Relaxed structures: amorphous P15Se72Te13

A learned potential made each cell by melting and quenching, and DFT then relaxed it at 0 K.

A cell of the glass, with its volume free (P14Se70Te13), relaxed in r2SCAN+rVV10:
97
Lattice="14.4857 0 0 0 14.4857 0 0 0 14.4857" pbc="T T T"
Se 13.83 8.702 0.033
Se 7.989 4.438 0.216
Se 10.314 4.722 0.157
Se 8.472 14.48 0.232
Se 13.566 5.023 0.298
Se 4.813 11.561 0.471
Se 4.138 3.971 0.71
Se 1.763 1.058 0.838
Se 7.893 7.783 0.816
Se 2.054 7.124 0.942
Te 10.868 0.629 1.169
P 14.313 6.804 1.17
Se 13.823 12.411 1.248
Se 7.949 9.999 1.63
Se 6.05 6.889 1.985
Se 12.252 10.881 2.064
Se 5.18 0.427 2.219
Se 7.563 3.66 2.389
Se 5.032 12.595 2.566
Te 3.023 5.578 2.737
Se 3.006 1.201 2.754
Se 10.507 12.095 3.128
P 11.668 6.275 3.36
Se 13.869 7.024 3.394
Se 10.477 8.235 3.373
P 7.31 5.71 3.504
P 3.353 9.528 3.627
Se 12.508 3.13 3.703
Se 12.346 0.704 4.049
Se 2.55 7.611 4.576
Se 5.678 4.627 4.692
Se 1.587 10.638 4.68
P 11.811 12.65 4.921
Se 9.271 2.945 5.229
Se 4.902 9.002 5.187
P 2.407 12.695 5.247
Te 0.054 1.055 5.414
Se 6.782 10.654 5.373
Se 11.504 5.804 5.585
P 11.464 3.498 5.67
Te 10.601 9.163 5.759
Se 12.649 10.674 5.751
Se 3.083 2.233 6.101
Se 10.138 13.253 6.335
Se 0.561 13.287 6.471
Te 2.722 4.685 6.703
Se 7.999 7.483 6.684
P 4.99 14.006 6.734
Te 5.323 5.764 7.011
Se 3.715 12.136 7.028
P 7.258 9.467 7.217
Se 14.163 6.824 7.396
Te 8.616 2.237 7.577
Se 6.761 13.296 7.964
Se 8.875 10.716 8.231
Se 11.623 13.264 8.221
Te 4.216 1.381 8.271
Te 14.162 2.231 8.37
Se 8.461 4.552 8.606
Se 5.674 9.357 8.733
Se 1.342 9.541 8.665
Se 11.961 0.921 9.008
Se 10.618 7.824 9.029
P 14.249 7.999 9.163
Se 11.948 4.876 9.362
Se 1.643 5.426 9.508
Se 12.381 9.184 9.785
P 6.186 14.145 9.991
P 9.967 4.523 10.366
Se 1.682 0.639 10.521
Te 7.879 10.012 10.508
Se 13.173 3.263 10.596
Se 4.535 12.674 10.623
P 4.811 6.091 10.748
Te 1.21 11.115 10.659
Se 9.485 6.747 10.83
Se 6.229 2.698 10.934
Se 0.274 6.848 10.994
Se 3.151 4.541 11.069
Se 8.041 13.29 11.068
Se 9.334 0.732 11.279
Se 10.245 10.988 11.458
Se 6.517 4.935 11.743
Se 4.566 9.635 12.012
Se 3.321 14.085 12.022
Se 0.076 0.937 12.223
Se 12.865 13.773 12.164
Se 2.239 9.798 12.542
Se 4.977 7.399 12.647
Se 6.163 1.47 12.929
P 8.444 1.661 13.215
Te 11.747 7.686 13.285
Se 10.265 9.717 13.441
Se 13.82 12.025 13.411
Te 11.408 2.497 13.779
Se 2.311 3.171 14.154
Se 7.089 11.296 14.387

A cell of the glass, with its volume free (P16Se74Te13), relaxed in r2SCAN+rVV10:
103
Lattice="14.5769 0 0 0 14.5769 0 0 0 14.5769" pbc="T T T"
Se 3.075 7.844 0.052
P 0.773 8.041 0.213
Se 13.51 12.73 0.283
Te 4.349 14.385 0.356
Se 13.441 1.594 1.027
Se 7.337 5.73 0.959
P 3.807 9.831 0.963
Se 4.871 2.23 1.116
Se 2.272 11.195 1.405
Se 8.513 2.237 1.639
Te 9.615 13.021 1.649
Te 11.536 3.223 1.881
Se 14.398 8.326 2.054
P 13.098 14.167 2.135
Se 13.059 5.3 2.16
P 5.211 9.095 2.591
Se 10.233 7.572 2.834
Se 3.688 4.865 2.863
Te 9.023 5.332 2.861
Se 0.634 13.682 2.868
Se 1.327 2.525 2.951
Se 4.07 14.146 3.244
P 4.599 1.662 3.264
Se 8.486 9.143 3.301
Se 7.835 13.617 3.373
P 8.174 1.306 3.492
Se 5.736 11.005 3.577
Se 3.443 8.246 3.769
Se 12.091 11.745 4
P 3.143 3.121 4.193
P 0.739 0.77 4.406
Te 14.189 4.928 4.438
P 4.614 6.405 4.389
Se 13.083 1.035 4.639
Se 6.411 2.215 4.598
Se 0.565 9.546 4.945
Se 12.804 9.668 4.995
Se 9.729 1.269 5.168
Te 9.519 10.217 5.383
Se 10.558 3.49 5.51
Se 12.375 6.306 5.775
Te 12.506 13.311 6.09
Se 3.313 6.139 6.234
Se 2.811 12.012 6.268
Te 5.027 10.703 6.529
Se 4.183 0.299 6.724
Se 8.829 4.603 6.667
Se 8.04 8.574 6.858
Se 4.288 4.187 6.99
Se 1.265 10.421 7.04
Te 6.38 14.013 7.212
Se 0.539 4.6 7.414
Se 1.234 1.11 7.686
Se 11.465 11.151 7.656
P 13.177 5.706 7.844
Se 13.981 2.503 7.923
Se 6.164 5.096 8.313
Se 14.04 7.778 8.523
Se 8.06 11.806 8.804
Se 9.502 4.898 8.907
Se 5.586 7.228 8.864
Se 10.661 6.953 8.957
Se 9.02 8.649 8.969
Se 12.761 14.507 9.049
Se 4.439 10.254 9.107
Se 10.317 12.61 9.076
Se 6.635 1.023 9.322
Se 1.532 7.409 9.457
Se 8.788 1.773 9.677
Se 1.837 0.567 9.921
Te 4.759 12.465 10.298
Se 3.49 3.375 10.386
P 14.356 14.2 10.461
Se 12.241 9.801 10.746
Se 4.393 6.959 10.98
Se 0.3 12.066 10.995
Se 7.201 12.188 10.977
Se 12.388 4.534 11.103
Se 14.57 3.846 11.179
Se 10.015 0.531 11.292
P 5.132 4.796 11.256
Te 1.52 5.902 11.718
P 13.237 8.301 12.063
Se 7.769 8.946 12.152
Te 10.708 11.367 12.203
Se 13.636 0.596 12.345
Se 7.437 6.601 12.331
Se 5.013 0.96 12.517
P 3.34 2.477 12.528
Se 1.802 12.973 12.596
Se 9.473 4.01 13.1
Se 0.151 9.616 13.24
Se 8.971 0.862 13.367
Se 4.304 4.481 13.366
Se 11.772 4.02 13.479
Se 11.561 7.68 13.457
P 0.407 14.188 13.945
Se 0.227 5.996 14.047
P 8.916 6.086 13.961
Se 5.1 10.872 14.017
Se 8.333 13.218 14.041
Se 7.295 9.92 14.207
Te 10.874 9.852 14.561

A cell of the glass, with its volume free (P14Se70Te13), relaxed in r2SCAN+rVV10:
97
Lattice="14.3926 0 0 0 14.3926 0 0 0 14.3926" pbc="T T T"
Se 7.504 3.329 0.183
Se 3.359 2.995 0.407
P 11.393 8.793 0.363
Se 10.618 10.948 0.555
Te 8.093 10.51 0.865
Te 4.76 10.436 1.12
Se 13.514 8.887 1.231
Se 13.719 12.085 1.245
Se 10.17 7.273 1.336
P 5.749 0.623 1.435
Se 12.245 4.138 1.627
Se 6.75 6.495 1.771
Se 1.389 0.255 1.852
P 8.811 4.264 1.928
Te 0.069 6.525 1.911
Se 10.382 2.644 2.12
Se 3.648 8.372 2.116
Te 8.105 0.015 2.187
P 2.295 2.332 2.192
P 5.323 7.199 3.147
Se 1.037 3.711 3.239
Te 1.269 10.664 3.179
Se 8.055 11.167 3.341
Te 11.519 13.359 3.285
Se 4.644 14.21 3.292
P 4.135 2.009 3.471
Se 12.85 1.201 3.596
Se 7.648 3.721 3.829
Se 3.981 5.609 4.066
Se 8.271 9.05 4.385
Se 14.051 6.656 4.458
Se 9.497 2.593 4.846
Se 10.455 6.536 4.828
Se 12.343 5.111 4.927
Se 6.14 8.384 5.029
Se 2.029 8.875 4.99
Te 13.575 11.224 5.05
Se 10.087 13.593 5.392
Se 3.736 2.549 5.644
Te 5.03 11.286 5.699
Se 13.212 1.017 5.851
Se 0.902 14.21 5.976
Se 4.099 6.312 6.359
P 0.632 9.664 6.55
Se 4.204 13.532 6.607
P 2.05 1.549 6.827
Se 6.127 5.001 6.76
Se 6.163 0.539 6.887
Se 9.602 6.395 6.989
Se 8.423 2.737 7.098
P 0.743 3.361 7.108
Te 10.972 11.999 7.216
Se 7.729 13.328 7.498
Se 1.911 11.21 7.744
Se 14.222 8.195 7.831
Se 3.969 10.136 7.757
Se 10.365 2.805 8.428
Se 2.364 4.441 8.414
Se 10.647 8.066 8.396
Se 12.141 13.746 8.683
Se 2.757 0.934 8.93
Se 13.98 2.664 8.988
P 6.149 5.504 8.963
Se 8.976 9.471 9.129
Se 4.707 7.045 9.238
Se 10.508 0.763 9.608
Te 6.818 12.193 9.641
P 1.704 2.768 9.808
Se 8.167 5.875 9.839
Se 5.671 3.466 9.916
Se 13.841 6.126 10.473
Se 11.776 5.091 10.648
Se 7.664 8.149 10.848
Se 13.942 11.049 10.998
Se 1.826 11.566 10.973
Se 7.261 14.282 11.086
P 3.215 4.924 11.658
Se 5.399 4.399 12.048
Se 13.219 13.073 12.007
Se 2.129 2.855 12.054
Se 6.949 10.538 12.103
Te 5.056 0.429 12.157
Te 12.373 2.894 12.168
Se 1.945 7.894 12.41
Se 14.058 7.45 12.507
Se 11.12 8.318 12.539
Se 4.896 9.833 12.964
Te 8.835 7.325 13.263
Se 9.045 2.054 13.425
Se 1.991 11.665 13.356
Se 2.823 6 13.593
P 0.191 12.942 13.837
Se 11.776 4.792 13.872
P 0.554 0.702 14.143
Se 8.782 14.128 14.191
Se 12.729 1.026 14.276
Se 5.055 13.468 14.318

A cell of the glass, with its volume free (P16Se74Te13), relaxed in r2SCAN+rVV10:
103
Lattice="14.5593 0 0 0 14.5593 0 0 0 14.5593" pbc="T T T"
Se 6.713 4.334 0.319
Te 1.412 12.605 0.273
P 11.063 6.082 0.396
Te 11.469 9.661 0.514
Se 8.432 1.539 0.74
Se 14.463 2.765 0.735
P 1.63 1.562 0.854
P 9.751 14.236 0.976
Se 3.635 2.706 1.146
Se 4.513 10.296 1.198
Se 10.357 4.306 1.511
P 8.173 5.375 1.648
Se 5.742 8.312 1.618
Se 14.137 8.807 1.588
Se 8.425 12.713 1.905
Se 3.961 6.791 1.953
Se 10.891 7.676 1.999
Se 0.751 10.618 2.372
Se 11.367 0.143 2.484
Se 1.61 0.108 2.642
Se 5.245 11.842 2.825
Se 7.136 3.926 2.945
Se 13.523 12.152 3.08
P 4.029 2.664 3.394
Se 5.515 0.914 3.681
Se 2.709 7.801 3.725
Se 11.981 10.674 3.955
Se 2.065 1.911 4.158
Se 13.104 2.568 4.215
Se 13.868 6.052 4.229
P 10.411 0.74 4.522
P 4.282 11.075 4.742
Te 2.004 5.687 4.925
Se 2.402 12.389 4.947
Se 8.582 14.054 4.911
Se 8.361 6.456 4.976
Se 6.164 8.567 5.35
Se 8.964 11.748 5.503
P 13.107 4.483 5.561
Se 10.429 5.426 5.574
P 13.677 0.982 5.772
Se 4.634 5.163 5.771
Se 0.274 9.466 5.923
Se 11.77 14.233 5.996
Se 7.159 3.551 6.141
P 12.769 10.482 6.108
Te 5.7 1.479 6.175
Se 5.395 12.487 6.212
Se 11.46 8.66 6.435
P 7.952 7.921 6.68
P 1.697 11.09 6.709
Te 9.804 3.178 6.847
Se 4.449 8.731 7.025
Se 0.241 3.905 7.08
Se 7.366 11.646 7.211
P 4.879 6.55 7.441
Se 0.153 12.541 7.534
Se 13.341 2.167 7.732
Se 2.521 0.945 7.917
Se 6.977 6.534 8.272
Se 13.901 6.744 8.615
P 11.107 8.835 8.718
P 1.683 13.793 8.78
Se 6.123 3.215 9.133
Se 3.412 6.052 9.094
Se 9.816 3.751 9.23
Se 10.191 6.943 9.205
Se 2.475 8.172 9.221
Se 10.347 10.723 9.438
Se 13.275 8.831 9.511
Se 3.41 12.587 9.488
Te 7.994 1.459 9.675
Se 13.032 12.809 10.155
Se 6.222 14.218 10.339
Te 13.095 5.03 10.371
Se 0.457 14.094 10.686
Te 0.944 3.717 10.773
Te 8.114 9.006 10.892
Se 3.77 9.324 10.925
Se 2.309 11.101 11.023
Se 9.673 13.535 10.999
Se 5.279 3.615 11.321
Se 12.402 1.457 11.578
P 11.669 13.841 11.642
Se 6.683 10.859 11.729
Te 7.219 5.066 12.195
Se 6.363 7.454 12.201
Se 0.599 8.447 12.325
Te 12.755 7.631 12.536
Se 6.002 0.427 12.582
Se 3.379 6.091 12.845
Se 9.101 2.033 13.088
Se 1.789 4.309 13.083
Se 9.993 6.484 13.135
Se 14.075 11.702 13.379
Se 11.452 2.397 13.486
Se 2.127 0.363 13.599
Se 12.081 12.945 13.765
Te 7.992 11.953 13.858
Se 5.524 13.144 13.859
Te 2.033 7.668 14.392
Se 13.252 5.916 14.456
Se 8.851 9.569 14.535

A cell of the glass, with its volume free (P14Se70Te13), relaxed in r2SCAN+rVV10:
97
Lattice="14.4726 0 0 0 14.4726 0 0 0 14.4726" pbc="T T T"
Se 13.321 0.589 0.607
Se 13.382 12.74 0.701
Se 4.851 2.556 0.769
Se 9.848 0.102 0.936
Se 6.222 11.967 0.917
Se 9.822 8.266 1.092
Se 3.615 9.406 1.065
P 8.021 1.43 1.199
P 9.106 3.468 1.276
Te 12.778 6.192 1.501
Te 0.91 6.77 2.226
Se 4.279 7.399 2.153
Se 1.675 3.106 2.426
P 3.9 3.77 2.462
Se 11.375 8.996 2.64
Se 7.764 4.68 2.657
Se 14.315 12.054 2.726
Se 12.445 4.051 2.922
Se 10.528 11.279 2.863
P 5.369 0.866 3.113
Se 7.656 0.953 3.395
Se 7.44 8.929 3.357
Se 0.898 8.789 3.776
Se 2.966 12.845 3.777
P 5.534 7.855 3.967
Se 4.724 2.662 4.307
Se 5.224 13.384 4.302
Te 12.306 12.021 4.422
Se 1.452 4.283 4.458
P 12.459 5.468 4.682
Te 8.903 3.941 4.803
Se 5.683 5.998 4.901
Se 10.258 6.085 5.01
Se 4.593 9.549 5.191
Te 12.724 1.719 5.454
Se 1.483 2.09 5.502
Se 8.166 9.083 5.597
Se 10.22 1.023 5.664
Se 2.04 11.855 5.664
Se 1.209 7.948 5.993
Se 0.351 13.473 6.34
Se 12.805 4.032 6.466
Se 12.119 7.847 6.847
P 6.211 9.676 6.779
Se 14.104 9.187 7.15
Se 10.448 13.628 7.072
Se 6.671 13.228 7.285
P 7.75 6.544 7.743
Se 1.454 2.493 7.78
Se 5.84 7.792 8.084
Se 3.673 1.734 8.447
Se 0.113 13.793 8.626
Te 7.989 2.781 8.719
Se 8.879 8.21 8.863
Te 3.948 12.13 8.861
Se 12.895 12.106 8.943
Se 9.646 0.006 9.128
Se 12.106 2.158 9.116
Se 14.285 5.914 9.117
Se 3.55 5.108 9.156
Te 11.246 7.244 9.154
P 7.598 13.461 9.166
Se 10.377 3.716 9.285
Se 7.401 5.151 9.549
Se 9.997 10.934 9.883
P 4.434 3.17 10.008
Se 0.863 7.96 10.19
Se 6.321 0.325 10.513
Se 0.559 4.225 10.495
Se 2.216 11.112 10.499
Se 7.805 11.595 10.524
Se 4.252 6.504 10.905
Se 13.148 10.71 10.869
Se 5.131 12.806 11.057
Se 12.772 1.614 11.344
P 11.293 11.904 11.517
P 13.201 3.82 11.833
Te 1.538 13.232 11.813
Se 3.241 2.609 11.883
Te 2.021 7.019 12.138
Se 9.505 7.537 12.236
Se 9.656 2.059 12.254
Se 7.409 3.016 12.48
Se 10.132 5.394 12.966
Se 9.348 14.38 13.115
Te 4.631 4.366 13.363
Se 12.962 8.398 13.394
Se 10.408 10.978 13.45
Se 4.639 9.315 13.477
P 10.907 8.778 13.609
Te 1.075 1.404 13.943
Se 14.15 3.621 13.881
Se 6.802 10.326 13.857
P 8.211 4.539 13.955
Te 2.58 12.895 14.336
Se 5.078 13.673 14.261
Se 6.815 6.115 14.402

A cell of the glass, with its volume free (P16Se74Te13), relaxed in r2SCAN+rVV10:
103
Lattice="14.6168 0 0 0 14.6168 0 0 0 14.6168" pbc="T T T"
Se 14.365 12.103 0.016
Se 8.455 13.616 0.317
Te 2.973 12.016 0.674
Se 3.04 14.593 0.717
Se 2.097 4.144 0.94
Se 5.974 5.962 1.294
Se 0.94 0.673 1.459
Se 2.566 6.306 1.713
Se 5.168 11.711 1.929
P 11.413 3.979 1.953
Se 11.043 11.16 2.052
Te 12.403 13.271 2.215
Se 9.624 7.668 2.291
Se 9.354 3.01 2.403
Se 0.515 7.181 2.525
Se 12.95 2.451 2.694
Se 6.12 7.807 2.733
Se 12.581 9.466 2.797
Se 7.071 0.308 3.166
P 7.978 6.796 3.639
Se 0.57 14.445 3.673
Se 6.139 2.423 3.927
P 11.277 8.005 3.878
Te 10.672 0.062 3.964
Se 1.74 3.334 4.142
P 2.567 9.152 4.1
Se 1.377 11.092 4.145
Se 4.443 12.385 4.149
Se 7.922 11.819 4.364
P 6.364 13.441 4.678
Se 1.123 7.48 4.782
Te 9.084 3.484 4.913
P 12.848 2.811 4.987
Se 11.406 4.591 5.139
Te 2.338 1.095 5.165
Se 4.645 4.578 5.248
Se 10.118 9.397 5.251
Se 9.745 12.851 5.446
Se 0.004 4.23 5.485
Se 8.402 7.825 5.66
Se 4.146 9.411 5.818
Se 14.005 13.154 6.192
P 1.199 11.909 6.31
Te 5.387 2.301 6.411
Se 5.959 6.2 6.382
P 3.963 7.295 6.59
Se 6.363 14.197 6.687
Te 13.281 9.39 6.817
Se 2.997 12.905 6.916
Se 0.923 10.131 7.707
Se 10.652 0.346 7.979
Se 8.883 4.702 8.243
Se 11.778 10.893 8.165
Se 12.865 4.598 8.325
Se 6.079 10.186 8.286
Se 12.767 1.217 8.478
P 10.87 7.491 8.582
Se 3.612 7.387 8.811
Se 14.206 14.028 8.844
Se 8.705 6.884 9.06
Se 3.699 1.186 9.166
Se 0.193 3.883 9.449
Se 8.485 12.826 9.49
Te 3.686 3.67 9.648
P 4.925 9.068 9.626
Se 10.927 9.369 9.849
P 9.669 0.107 10.037
Se 11.936 6.022 10.015
Se 8.012 1.644 10.315
Te 9.729 3.578 10.4
Se 0.706 7.635 10.395
Se 6.416 13.438 10.426
Se 3.34 10.45 10.614
Se 5.878 4.02 10.881
Se 6.327 8.165 11.124
Se 14.404 10.927 11.198
Se 3.575 0.312 11.424
P 1.437 9.276 11.427
Se 2.014 13.235 11.404
P 13.76 3.346 11.46
Te 14.174 14.254 11.57
Se 11.031 0.068 11.675
Se 6.231 12.037 12.348
Se 0.602 1.87 12.364
Te 4.509 6.94 12.381
Se 9.837 7.925 12.409
Se 14.447 5.116 12.742
Se 11.296 11.265 12.815
P 8.379 12.259 13.07
Se 2.077 4.569 13.231
Se 5.454 3.635 13.258
P 13.465 10.657 13.313
Te 11.199 5.883 13.568
Se 1.748 8.843 13.718
Se 13.497 8.565 13.823
Te 5.878 1.28 13.931
Se 4.131 8.996 13.857
Se 8.473 1.154 14.048
P 10.41 9.472 13.975
Se 8.946 4.821 14.157
Se 7.498 6.701 14.237
Se 8.336 10.444 14.432
Se 11.55 3.209 14.458
